Relaxed surfaces of In3Ta6C4 (R3m)

Miller indices refer to the conventional cell with roughly a = 3.1 Å, c = 67.5 Å. A slab's termination, or an adsorbate's site, needn't be the most stable one. Unless it was free, the lattice is the bulk crystal's, which may come from another functional.

A (0001) slab (4 C, 3 In and 6 Ta atoms), relaxed in r2SCAN with the first 7 atoms held:
13
Lattice="3.1538 0 0 -1.5769 2.7313 0 0 0 34.5159" pbc="T T F"
Ta 0 0 12.31
C 0 1.821 13.645
Ta 1.577 0.91 14.972
C 0 0 16.24
Ta 0 1.821 17.42
In 1.577 0.91 19.845
Ta 0 1.821 22.251
In 0 0 7.357
Ta 0 1.821 9.87
C 1.577 0.91 11.039
C 0 0 23.458
Ta 1.577 0.91 24.652
In 0 1.821 27.138

A (0001) slab (4 C, 3 In and 6 Ta atoms), relaxed in RPBE with the first 7 atoms held:
13
Lattice="3.1854 0 0 -1.5927 2.7587 0 0 0 34.733" pbc="T T F"
In 0 0 6.081
Ta 0 1.839 8.664
C 1.593 0.92 9.833
Ta 0 0 11.118
C 0 1.839 12.46
Ta 1.593 0.92 13.794
C 0 0 15.074
Ta 0 1.839 16.253
In 1.593 0.92 18.72
Ta 0 1.839 21.169
C 0 0 22.376
Ta 1.593 0.92 23.568
In 0 1.839 26.134

A (0001) slab with CO added as an adsorbate (17 C, 12 In, 1 O and 24 Ta atoms), relaxed in RPBE with the first 24 atoms held:
54
Lattice="6.3709 0 0 -3.1854 5.5173 0 0 0 34.733" pbc="T T F"
In 0 1.839 6.089
In 3.185 1.839 6.089
In -1.593 4.598 6.089
In 1.593 4.598 6.089
Ta 1.593 0.92 8.659
Ta 4.778 0.92 8.659
Ta 0 3.678 8.659
Ta 3.185 3.678 8.659
C 0 0 9.848
C 3.185 0 9.848
C -1.593 2.759 9.848
C 1.593 2.759 9.848
Ta 0 1.839 11.063
Ta 3.185 1.839 11.063
Ta -1.593 4.598 11.063
Ta 1.593 4.598 11.063
In 1.593 0.92 13.512
In 4.778 0.92 13.512
In 0 3.678 13.512
In 3.185 3.678 13.512
Ta 0 1.839 15.977
Ta 3.185 1.839 15.977
Ta -1.593 4.598 15.977
Ta 1.593 4.598 15.977
C 3.185 0 17.157
C -1.593 2.759 17.157
C 1.594 2.759 17.157
C -3.185 5.517 17.157
Ta 1.592 0.92 18.437
Ta 4.779 0.919 18.437
Ta 0 3.678 18.437
Ta 3.186 3.678 18.441
C 0 1.839 19.774
C 3.186 1.839 19.775
C -1.592 4.598 19.775
C 1.592 4.598 19.771
Ta 0.001 0.002 21.109
Ta 3.181 0.003 21.109
Ta -1.589 2.757 21.117
Ta 1.592 2.757 21.109
C 1.596 0.918 22.399
C 4.775 0.924 22.4
C -0.005 3.679 22.4
C 3.192 3.674 22.387
Ta 1.597 4.595 23.546
Ta 0.009 1.834 23.584
Ta 3.18 1.848 23.574
Ta -1.603 4.598 23.574
In 0.059 5.483 26.045
In -1.547 2.732 26.101
In 1.597 2.81 26.158
In 3.143 5.488 26.158
C 1.044 1.236 27.975
O 1.057 1.229 29.147

A (0001) slab with CO added as an adsorbate (17 C, 12 In, 1 O and 24 Ta atoms), relaxed in RPBE with the first 24 atoms held:
54
Lattice="6.3709 0 0 -3.1854 5.5173 0 0 0 34.733" pbc="T T F"
In 0 1.839 6.089
In 3.185 1.839 6.089
In -1.593 4.598 6.089
In 1.593 4.598 6.089
Ta 1.593 0.92 8.659
Ta 4.778 0.92 8.659
Ta 0 3.678 8.659
Ta 3.185 3.678 8.659
C 0 0 9.848
C 3.185 0 9.848
C -1.593 2.759 9.848
C 1.593 2.759 9.848
Ta 0 1.839 11.063
Ta 3.185 1.839 11.063
Ta -1.593 4.598 11.063
Ta 1.593 4.598 11.063
In 1.593 0.92 13.512
In 4.778 0.92 13.512
In 0 3.678 13.512
In 3.185 3.678 13.512
Ta 0 1.839 15.977
Ta 3.185 1.839 15.977
Ta -1.593 4.598 15.977
Ta 1.593 4.598 15.977
C 0 0 17.155
C 3.185 0 17.155
C -1.593 2.759 17.155
C 1.593 2.759 17.155
Ta 1.593 0.92 18.438
Ta 4.778 0.92 18.437
Ta 0 3.678 18.437
Ta 3.185 3.678 18.437
C 0 1.839 19.773
C 3.185 1.839 19.774
C -1.593 4.598 19.774
C 1.593 4.598 19.774
Ta 0 0 21.109
Ta 3.186 0 21.109
Ta -1.593 2.759 21.109
Ta 1.593 2.759 21.109
C 1.593 0.92 22.394
C 4.778 0.92 22.395
C 0 3.678 22.396
C 3.186 3.678 22.395
Ta 0.001 1.838 23.568
Ta 3.185 1.839 23.568
Ta -1.593 4.599 23.568
Ta 1.593 4.598 23.567
In -1.591 2.758 26.149
In 6.37 0 26.165
In 1.591 2.76 26.159
In 0.001 5.516 26.156
C 3.419 5.101 30.93
O 6.038 0.412 31.471
